Relaxed point defects in TmH3C3O6 (R3m)

Each is one defect in a periodic cell, named by the atoms that it adds and removes. Nearby atoms may have rearranged, and its site needn't be the most stable one. Unless it was free, the lattice is the bulk crystal's, which may come from another functional.

F in place of one O atom (C21FH21O41Tm7, charge -1), loosely relaxed in r2SCAN:
91
Lattice="10.2461 0 0 5.123 -8.8734 0 5.123 -2.9578 -9.1201" pbc="T T T"
Tm 20.413 -11.809 -9.115
O 6.691 -4.419 -9.097
H 7.729 -7.295 -8.554
H 12.781 -7.316 -8.552
O 10.337 -7.444 -8.478
F 9.203 -5.319 -8.467
H 10.089 -3.037 -8.511
O 11.619 -5.192 -8.445
C 10.258 -8.691 -8.29
C 12.709 -4.579 -8.265
O 17.346 -9.995 -7.902
O 13.377 -9.915 -7.907
O 15.374 -6.591 -7.91
C 6.807 -4.795 -7.892
Tm 15.375 -8.756 -7.832
H 10.231 -9.034 -7.252
H 7.553 -4.335 -7.255
O 19.183 -11.056 -7.196
O 11.551 -11.014 -7.234
C 16.021 -5.637 -7.22
H 13.093 -4.505 -7.245
O 15.337 -4.352 -7.09
C 12.623 -10.375 -7.01
C 18.088 -10.445 -6.991
O 8.316 -7.169 -6.594
O 12.265 -7.075 -6.576
Tm 10.261 -5.915 -6.582
O 10.231 -3.606 -6.593
H 6.064 -5.933 -6.214
H 12.892 -10.219 -5.961
O 15.348 -10.357 -5.875
H 17.795 -10.308 -5.947
O 16.701 -8.185 -5.88
O 14.117 -8.109 -5.867
C 7.548 -7.569 -5.679
C 13.048 -7.453 -5.668
C 10.226 -2.74 -5.68
O 10.22 -9.54 -5.273
O 13.304 -4.015 -5.257
O 7.201 -3.964 -5.227
Tm 5.121 -2.979 -5.231
H 7.816 -7.376 -4.636
O 10.261 -7.415 -4.58
H 12.792 -7.234 -4.627
O 8.949 -5.204 -4.598
O 11.515 -5.171 -4.588
H 10.229 -3.076 -4.638
C 10.234 -8.666 -4.367
C 12.587 -4.527 -4.363
C 7.907 -4.517 -4.349
O 13.304 -9.959 -3.998
O 15.432 -6.563 -4.029
O 17.363 -10.033 -3.937
Tm 15.362 -8.877 -3.93
H 10.217 -8.989 -3.321
O 5.134 -4.438 -3.333
H 7.626 -4.404 -3.296
H 12.889 -4.418 -3.314
O 6.379 -2.191 -3.259
O 3.824 -2.214 -3.211
C 5.149 -5.69 -3.123
C 7.45 -1.539 -3.076
C 2.725 -1.617 -3.017
O 8.239 -7.111 -2.668
O 12.227 -7.071 -2.695
O 10.221 -3.643 -2.708
Tm 10.24 -5.936 -2.624
H 5.13 -6.011 -2.076
O 10.151 -1.499 -2.092
O 6.403 -8.171 -1.951
O 14.082 -8.1 -2.006
H 2.399 -1.495 -1.977
H 7.745 -1.362 -2.037
C 7.482 -7.532 -1.752
C 12.983 -7.504 -1.788
C 10.158 -2.739 -1.829
O 3.185 -4.128 -1.362
O 7.117 -4.081 -1.369
O 5.106 -0.657 -1.329
Tm 5.127 -2.937 -1.215
H 10.115 -3.033 -0.771
O 10.237 -7.397 -0.68
H 12.688 -7.365 -0.743
H 7.761 -7.341 -0.709
O 8.959 -5.176 -0.737
O 11.559 -5.176 -0.742
C 7.896 -4.53 -0.486
C 12.622 -4.534 -0.487
C 10.181 -8.642 -0.437
O 5.083 -6.579 -0.101
O 8.234 -1.087 -0.086

F in place of one O atom (C21FH21O41Tm7, charge -3), loosely relaxed in r2SCAN:
91
Lattice="10.2461 0 0 5.123 -8.8734 0 5.123 -2.9578 -9.1201" pbc="T T T"
Tm 15.341 -2.951 -9.097
H 12.722 -7.466 -8.629
O 11.563 -5.269 -8.592
H 7.695 -7.496 -8.539
O 10.184 -7.417 -8.512
O 8.937 -5.156 -8.451
H 10.387 -3.241 -8.419
C 12.612 -4.608 -8.33
C 10.189 -8.649 -8.247
C 7.839 -4.539 -8.226
O 15.392 -6.924 -7.891
O 13.225 -10.034 -7.844
O 17.433 -10.004 -7.79
O 15.296 -4.717 -7.693
Tm 15.345 -9.158 -7.577
H 12.971 -4.623 -7.302
H 10.174 -8.938 -7.19
C 15.257 -5.874 -7.201
H 7.451 -4.568 -7.204
O 11.442 -11.156 -7.094
O 14.072 -2.314 -7.104
C 12.55 -10.558 -6.914
C 18.083 -10.607 -6.892
O 12.271 -7.102 -6.616
O 11.05 -3.614 -6.585
O 8.153 -6.97 -6.532
Tm 10.136 -5.637 -6.449
H 15.106 -5.967 -6.123
H 17.711 -10.58 -5.867
H 12.919 -10.465 -5.892
O 15.277 -10.447 -5.782
O 14.052 -8.208 -5.826
O 16.665 -8.108 -5.705
C 12.958 -7.555 -5.678
C 7.34 -7.224 -5.613
C 10.38 -2.981 -5.522
F 6.388 -4.459 -5.365
C 9.104 -3.794 -5.328
O 10.21 -9.523 -5.244
O 13.518 -4.214 -5.241
Tm 5.071 -2.953 -5.105
H 8.239 -3.265 -4.955
H 7.418 -6.668 -4.679
O 10.202 -7.386 -4.608
H 12.638 -7.399 -4.647
H 11.049 -2.997 -4.646
O 9.313 -4.98 -4.517
C 10.209 -8.622 -4.361
O 11.81 -5.36 -4.396
C 12.725 -4.507 -4.301
O 13.277 -9.955 -3.897
O 17.364 -10.006 -3.893
Tm 15.325 -8.928 -3.936
O 15.195 -6.555 -3.933
H 10.221 -8.925 -3.308
H 12.85 -4.021 -3.335
O 6.378 -2.26 -3.25
O 3.835 -2.172 -3.191
O 4.999 -4.462 -3.112
C 5.085 -5.723 -2.998
C 7.447 -1.616 -3.014
C 2.766 -1.518 -2.984
O 8.275 -7.175 -2.713
Tm 10.195 -5.831 -2.741
O 12.102 -7.314 -2.625
O 10.352 -3.537 -2.599
O 6.381 -8.113 -1.984
H 5.259 -6.099 -1.987
H 7.739 -1.512 -1.964
O 14.067 -8.14 -1.944
O 10.242 -1.45 -1.854
H 2.521 -1.294 -1.941
C 7.498 -7.533 -1.794
C 12.935 -7.592 -1.733
C 10.291 -2.713 -1.67
O 7.086 -4.148 -1.443
O 3.047 -3.981 -1.308
O 5.099 -0.678 -1.3
Tm 5.106 -2.98 -1.243
H 7.784 -7.352 -0.754
O 11.552 -5.281 -0.803
O 8.934 -5.236 -0.828
H 12.693 -7.359 -0.692
C 7.86 -4.625 -0.569
H 10.277 -3.069 -0.633
C 12.561 -4.602 -0.484
O 10.188 -7.498 -0.432
C 10.265 -8.755 -0.317
O 8.121 -0.979 -0.075
O 5.087 -6.601 -0.004
O 2.096 -0.94 -0.004

F in place of one O atom (C21FH21O41Tm7, charge -2, atomic moments summing to 0.6 μB), loosely relaxed in r2SCAN:
91
Lattice="10.2461 0 0 5.123 -8.8734 0 5.123 -2.9578 -9.1201" pbc="T T T"
H 12.699 -7.457 -8.633
O 11.548 -5.271 -8.574
H 7.737 -7.462 -8.5
O 10.226 -7.437 -8.522
H 10.297 -3.175 -8.459
O 8.937 -5.193 -8.428
C 10.2 -8.677 -8.271
C 12.584 -4.582 -8.327
C 7.867 -4.547 -8.217
O 13.284 -10.082 -7.857
O 15.366 -6.822 -7.888
O 17.372 -10.069 -7.821
Tm 15.347 -9.098 -7.65
O 15.272 -4.624 -7.536
H 12.894 -4.505 -7.284
H 10.163 -8.973 -7.217
H 7.551 -4.425 -7.171
O 19.182 -11.162 -7.122
O 11.452 -11.137 -7.136
C 15.284 -5.817 -7.128
C 18.066 -10.594 -6.912
C 12.555 -10.54 -6.934
O 12.234 -7.137 -6.609
O 10.666 -3.715 -6.613
O 8.253 -7.061 -6.536
Tm 10.288 -5.852 -6.479
H 15.222 -5.981 -6.048
H 17.707 -10.54 -5.881
H 12.884 -10.416 -5.898
O 14.065 -8.18 -5.871
O 15.245 -10.425 -5.77
O 16.681 -8.116 -5.775
C 12.971 -7.561 -5.683
C 7.387 -7.271 -5.651
C 10.328 -2.946 -5.492
O 10.197 -9.507 -5.252
F 6.536 -4.347 -5.345
O 13.473 -4.227 -5.281
Tm 5.071 -2.97 -5.151
C 9.132 -3.625 -4.879
H 11.175 -2.975 -4.783
H 7.445 -6.708 -4.718
O 9.255 -4.964 -4.659
O 10.197 -7.382 -4.567
H 12.674 -7.401 -4.644
O 11.729 -5.352 -4.482
C 10.173 -8.631 -4.351
H 8.319 -3.126 -4.385
C 12.711 -4.579 -4.337
Tm 15.329 -8.923 -3.963
O 15.236 -6.567 -3.963
O 17.376 -10.001 -3.923
O 13.187 -9.82 -3.914
H 10.14 -8.952 -3.304
H 12.907 -4.211 -3.328
O 6.353 -2.224 -3.262
O 5.034 -4.47 -3.162
O 3.812 -2.23 -3.218
C 5.13 -5.729 -3.034
C 2.745 -1.57 -3.011
C 7.382 -1.515 -3.028
O 8.242 -7.123 -2.713
Tm 10.215 -5.883 -2.681
O 12.163 -7.202 -2.63
O 10.437 -3.613 -2.59
O 6.394 -8.153 -1.983
H 5.312 -6.097 -2.021
H 2.473 -1.387 -1.967
H 7.681 -1.406 -1.981
O 14.078 -8.131 -1.939
O 10.211 -1.497 -1.927
C 7.493 -7.542 -1.794
C 12.965 -7.555 -1.729
C 10.286 -2.75 -1.699
O 7.134 -4.14 -1.464
O 3.073 -4.091 -1.31
Tm 5.112 -3.012 -1.281
O 5.07 -0.705 -1.32
H 7.789 -7.383 -0.752
O 8.952 -5.243 -0.777
H 12.7 -7.367 -0.684
O 11.534 -5.283 -0.682
H 10.225 -3.074 -0.652
O 10.198 -7.479 -0.558
C 7.871 -4.62 -0.562
C 10.23 -8.733 -0.38
C 12.579 -4.621 -0.434
O 8.133 -1.03 -0.091
O 5.093 -6.617 -0.035
O 2.037 -1.084 -0.013
Tm 10.216 -0.02 -0.002

F in place of one O atom (C21FH21O41Tm7, atomic moments summing to 0.6 μB), loosely relaxed in r2SCAN:
91
Lattice="10.2461 0 0 5.123 -8.8734 0 5.123 -2.9578 -9.1201" pbc="T T T"
H 12.719 -7.313 -8.576
O 10.25 -7.383 -8.514
H 7.78 -7.31 -8.544
O 8.966 -5.152 -8.495
O 11.546 -5.169 -8.517
H 10.256 -3.044 -8.54
C 10.245 -8.634 -8.298
C 7.884 -4.526 -8.284
C 12.627 -4.542 -8.292
O 13.371 -10.004 -7.894
O 17.369 -9.992 -7.89
O 15.37 -6.533 -7.878
Tm 15.374 -8.847 -7.829
H 10.241 -8.953 -7.25
O 11.526 -11.063 -7.193
O 19.205 -11.071 -7.202
H 7.61 -4.358 -7.24
H 12.888 -4.369 -7.242
O 15.391 -4.415 -7.152
C 12.606 -10.422 -6.986
C 18.117 -10.446 -6.987
C 15.39 -5.673 -6.958
O 8.264 -7.063 -6.58
O 12.247 -7.055 -6.597
O 10.263 -3.6 -6.595
Tm 10.256 -5.907 -6.512
O 15.364 -10.347 -5.895
H 17.83 -10.299 -5.94
H 12.876 -10.236 -5.941
O 14.089 -8.12 -5.908
O 16.654 -8.113 -5.887
H 15.41 -6.013 -5.917
C 7.521 -7.532 -5.673
C 13.01 -7.486 -5.692
C 10.222 -2.729 -5.687
O 10.215 -9.506 -5.289
O 13.341 -4.038 -5.292
F 7.161 -3.883 -5.269
Tm 5.075 -2.898 -5.224
H 7.84 -7.448 -4.631
O 10.288 -7.391 -4.582
H 12.739 -7.315 -4.645
O 9.006 -5.16 -4.623
O 11.543 -5.161 -4.59
H 10.17 -3.057 -4.643
C 10.266 -8.64 -4.373
C 7.764 -4.987 -4.395
C 12.599 -4.491 -4.38
O 13.354 -9.999 -3.985
O 17.363 -10.015 -3.982
O 15.284 -6.568 -3.978
Tm 15.363 -8.865 -3.917
H 7.394 -4.757 -3.4
H 10.289 -8.971 -3.33
O 5.097 -4.423 -3.343
H 12.869 -4.306 -3.336
O 3.845 -2.185 -3.282
O 6.402 -2.22 -3.3
C 5.039 -5.671 -3.098
C 2.753 -1.566 -3.073
C 7.503 -1.622 -3.086
O 8.298 -7.105 -2.676
O 12.265 -7.042 -2.672
O 10.271 -3.595 -2.68
Tm 10.272 -5.899 -2.611
O 6.411 -8.103 -2
O 14.083 -8.138 -1.971
H 4.998 -5.968 -2.044
H 7.818 -1.524 -2.042
O 10.257 -1.466 -1.991
H 2.471 -1.403 -2.028
C 7.507 -7.497 -1.778
C 13.005 -7.498 -1.762
C 10.255 -2.719 -1.777
O 3.133 -4.087 -1.379
O 7.113 -4.129 -1.414
O 5.149 -0.636 -1.373
Tm 5.133 -2.944 -1.311
O 10.262 -7.382 -0.677
H 7.768 -7.321 -0.729
H 12.72 -7.338 -0.717
O 8.967 -5.158 -0.698
O 11.538 -5.147 -0.678
H 10.239 -3.037 -0.729
C 10.262 -8.635 -0.466
C 7.876 -4.537 -0.498
C 12.623 -4.52 -0.469
O 5.123 -6.554 -0.082
O 8.277 -1.158 -0.07
O 1.995 -1.132 -0.062
Tm 5.124 -8.853 -0.01

F in place of one O atom (C21FH21O41Tm7, charge +1), loosely relaxed in HSE06:
91
Lattice="10.2461 0 0 5.123 -8.8734 0 5.123 -2.9578 -9.1201" pbc="T T T"
H 12.73 -7.35 -8.552
H 7.792 -7.356 -8.539
O 10.23 -7.35 -8.505
O 11.48 -5.183 -8.503
H 10.265 -3.067 -8.539
F 8.878 -5.127 -8.403
C 10.194 -8.597 -8.296
C 12.543 -4.53 -8.296
C 7.722 -4.455 -8.176
O 13.375 -10.03 -7.891
O 17.371 -10.028 -7.896
O 15.375 -6.569 -7.889
Tm 15.387 -8.883 -7.812
H 10.194 -8.928 -7.253
H 12.832 -4.363 -7.253
O 11.524 -11.071 -7.224
O 19.197 -11.083 -7.194
O 15.352 -4.443 -7.224
H 7.534 -4.34 -7.097
C 18.114 -10.458 -6.988
C 12.598 -10.436 -6.999
C 15.34 -5.691 -6.998
O 12.288 -7.093 -6.556
O 8.269 -6.993 -6.579
O 10.19 -3.663 -6.578
Tm 10.338 -5.965 -6.382
H 12.857 -10.256 -5.952
H 15.316 -6.004 -5.95
O 15.385 -10.403 -5.919
H 17.832 -10.295 -5.945
O 14.125 -8.154 -5.882
O 16.703 -8.122 -5.917
C 7.523 -7.484 -5.692
C 13.049 -7.533 -5.661
C 10.243 -2.771 -5.692
O 10.271 -9.522 -5.287
O 7.157 -4.131 -5.337
O 13.383 -4.134 -5.287
Tm 5.126 -2.956 -5.251
H 7.808 -7.355 -4.644
O 10.264 -7.419 -4.559
H 12.773 -7.373 -4.615
O 8.972 -5.181 -4.565
O 11.559 -5.179 -4.558
H 10.276 -3.081 -4.644
C 10.261 -8.672 -4.37
C 7.889 -4.555 -4.405
C 12.643 -4.55 -4.37
O 13.408 -10.044 -3.994
O 17.384 -10.034 -3.987
O 15.404 -6.591 -3.992
Tm 15.405 -8.896 -3.912
H 7.576 -4.375 -3.376
H 10.246 -9.008 -3.33
O 5.158 -4.47 -3.315
H 12.927 -4.369 -3.33
O 3.863 -2.23 -3.34
O 6.449 -2.231 -3.314
C 5.15 -5.72 -3.098
C 2.787 -1.609 -3.111
C 7.529 -1.6 -3.098
O 8.229 -7.067 -2.666
O 12.242 -7.066 -2.686
O 10.236 -3.593 -2.664
Tm 10.246 -5.911 -2.588
H 5.135 -6.035 -2.05
H 2.52 -1.456 -2.065
H 7.795 -1.429 -2.052
O 14.073 -8.125 -1.991
O 6.41 -8.138 -1.942
O 10.253 -1.48 -1.943
C 7.485 -7.494 -1.755
C 12.989 -7.499 -1.784
C 10.234 -2.734 -1.755
O 7.174 -4.138 -1.391
Tm 5.218 -3.01 -1.434
O 3.133 -3.996 -1.344
O 5.03 -0.714 -1.345
O 10.255 -7.446 -0.707
H 7.769 -7.308 -0.715
H 12.705 -7.335 -0.741
O 8.99 -5.191 -0.656
O 11.578 -5.159 -0.703
H 10.215 -3.071 -0.715
C 10.228 -8.686 -0.472
C 7.909 -4.566 -0.469
C 12.638 -4.514 -0.471
O 5.042 -6.508 -0.079
O 8.158 -1.114 -0.08
Tm 15.24 -8.799 -0.025
O 1.98 -1.142 -0.006

F in place of one O atom (C21FH21O41Tm7, atomic moments summing to 0.6 μB), relaxed in HSE06:
91
Lattice="10.2461 0 0 5.123 -8.8734 0 5.123 -2.9578 -9.1201" pbc="T T T"
H 12.727 -7.348 -8.553
F 9.014 -5.145 -8.555
O 10.261 -7.381 -8.494
H 7.796 -7.332 -8.524
O 11.532 -5.177 -8.492
H 10.188 -3.071 -8.544
C 10.247 -8.63 -8.292
C 7.546 -4.755 -8.277
C 12.602 -4.532 -8.294
O 13.354 -10.008 -7.89
O 17.364 -10.026 -7.89
O 15.253 -6.565 -7.885
Tm 15.364 -8.87 -7.821
H 10.244 -8.963 -7.25
H 12.887 -4.356 -7.253
O 11.526 -11.075 -7.188
O 19.203 -11.071 -7.194
H 7.59 -4.461 -7.23
O 15.325 -4.445 -7.19
C 12.628 -10.488 -6.99
C 18.119 -10.452 -6.988
C 15.344 -5.695 -6.989
O 8.303 -7.078 -6.578
O 12.265 -7.08 -6.562
O 10.239 -3.632 -6.584
Tm 10.293 -5.933 -6.461
H 12.949 -10.388 -5.95
H 15.437 -6.021 -5.951
O 15.38 -10.379 -5.904
H 17.839 -10.289 -5.944
O 14.093 -8.147 -5.873
O 16.683 -8.11 -5.919
C 7.523 -7.503 -5.694
C 13.02 -7.516 -5.662
C 10.254 -2.752 -5.69
O 10.262 -9.514 -5.277
O 7.135 -4.115 -5.281
O 13.365 -4.097 -5.274
Tm 5.132 -2.955 -5.232
O 10.269 -7.403 -4.568
H 7.789 -7.347 -4.644
H 12.744 -7.344 -4.618
O 8.967 -5.177 -4.581
O 11.547 -5.172 -4.573
H 10.267 -3.07 -4.643
C 10.257 -8.653 -4.37
C 7.886 -4.551 -4.379
C 12.621 -4.534 -4.369
O 13.368 -10.022 -3.984
O 17.379 -10.017 -3.974
O 15.371 -6.561 -3.985
Tm 15.377 -8.873 -3.911
H 10.243 -8.983 -3.328
O 5.129 -4.446 -3.287
H 7.603 -4.388 -3.337
H 12.899 -4.364 -3.325
O 3.843 -2.207 -3.287
O 6.422 -2.219 -3.286
C 5.127 -5.695 -3.082
C 2.763 -1.585 -3.075
C 7.499 -1.585 -3.081
O 8.256 -7.073 -2.675
O 12.249 -7.045 -2.664
O 10.248 -3.609 -2.671
Tm 10.25 -5.91 -2.585
O 6.404 -8.112 -2.002
O 14.078 -8.117 -1.986
H 5.129 -6.021 -2.039
O 10.229 -1.482 -2.01
H 2.476 -1.429 -2.03
H 7.78 -1.417 -2.038
C 7.49 -7.503 -1.781
C 13.003 -7.489 -1.768
C 10.243 -2.725 -1.783
O 7.138 -4.115 -1.38
O 5.127 -0.661 -1.368
O 3.13 -4.069 -1.349
Tm 5.159 -2.969 -1.343
O 10.248 -7.415 -0.677
H 7.765 -7.35 -0.734
H 12.725 -7.331 -0.723
O 8.962 -5.181 -0.687
O 11.548 -5.144 -0.658
H 10.246 -3.037 -0.734
C 10.226 -8.662 -0.467
C 7.887 -4.554 -0.476
C 12.629 -4.52 -0.446
O 5.117 -6.537 -0.077
O 1.947 -1.068 -0.064
O 8.22 -1.133 -0.08
Tm 15.354 -8.848 -0.011

F in place of one O atom (C21FH21O41Tm7, charge -1), loosely relaxed in HSE06:
91
Lattice="10.2461 0 0 5.123 -8.8734 0 5.123 -2.9578 -9.1201" pbc="T T T"
Tm 20.405 -11.803 -9.11
O 6.677 -4.414 -9.091
H 7.733 -7.283 -8.562
H 12.78 -7.316 -8.558
O 10.342 -7.449 -8.474
F 9.206 -5.316 -8.46
H 10.089 -3.037 -8.517
O 11.629 -5.193 -8.443
C 10.26 -8.69 -8.29
C 12.714 -4.581 -8.266
O 17.353 -9.991 -7.897
O 13.373 -9.916 -7.907
O 15.364 -6.59 -7.908
C 6.778 -4.783 -7.89
Tm 15.373 -8.749 -7.823
H 10.232 -9.036 -7.256
H 7.534 -4.34 -7.256
O 11.556 -11.012 -7.236
O 19.181 -11.05 -7.195
C 16.001 -5.631 -7.225
H 13.1 -4.507 -7.25
O 15.337 -4.357 -7.092
C 12.623 -10.375 -7.015
C 18.091 -10.442 -6.992
O 8.311 -7.165 -6.591
O 12.269 -7.075 -6.571
Tm 10.259 -5.915 -6.571
O 10.23 -3.6 -6.593
H 6.051 -5.93 -6.223
H 17.793 -10.309 -5.95
H 12.894 -10.218 -5.969
O 15.349 -10.366 -5.868
O 16.706 -8.177 -5.877
O 14.111 -8.107 -5.863
C 7.55 -7.567 -5.681
C 13.049 -7.45 -5.669
C 10.227 -2.742 -5.68
O 10.224 -9.539 -5.269
O 13.305 -4.02 -5.256
O 7.205 -3.966 -5.225
Tm 5.121 -2.982 -5.226
H 7.828 -7.383 -4.641
O 10.262 -7.425 -4.572
H 12.795 -7.224 -4.631
O 8.943 -5.203 -4.591
O 11.524 -5.17 -4.585
H 10.229 -3.083 -4.642
C 10.236 -8.671 -4.367
C 7.907 -4.517 -4.351
C 12.591 -4.528 -4.366
O 13.299 -9.962 -3.994
O 15.434 -6.57 -4.021
O 17.367 -10.033 -3.932
Tm 15.359 -8.88 -3.934
H 10.22 -9.001 -3.324
O 5.136 -4.45 -3.335
H 7.62 -4.403 -3.302
H 12.896 -4.416 -3.321
O 6.385 -2.189 -3.251
O 3.82 -2.213 -3.207
C 5.152 -5.695 -3.126
C 7.451 -1.538 -3.076
C 2.726 -1.617 -3.019
O 8.235 -7.111 -2.663
O 12.232 -7.07 -2.69
O 10.223 -3.641 -2.709
Tm 10.238 -5.937 -2.623
H 5.134 -6.015 -2.08
O 10.15 -1.505 -2.095
O 14.078 -8.099 -2.002
H 2.397 -1.494 -1.981
H 7.751 -1.36 -2.041
O 6.411 -8.17 -1.943
C 7.485 -7.532 -1.751
C 12.984 -7.503 -1.79
C 10.156 -2.74 -1.837
O 3.185 -4.13 -1.362
O 7.119 -4.085 -1.366
O 5.103 -0.657 -1.325
Tm 5.121 -2.937 -1.213
H 10.11 -3.035 -0.782
O 10.239 -7.403 -0.681
H 12.688 -7.362 -0.747
H 7.767 -7.34 -0.711
O 8.957 -5.171 -0.737
O 11.565 -5.169 -0.739
C 7.898 -4.53 -0.49
C 12.624 -4.529 -0.491
C 10.181 -8.642 -0.441
O 5.084 -6.572 -0.097
O 8.237 -1.093 -0.083
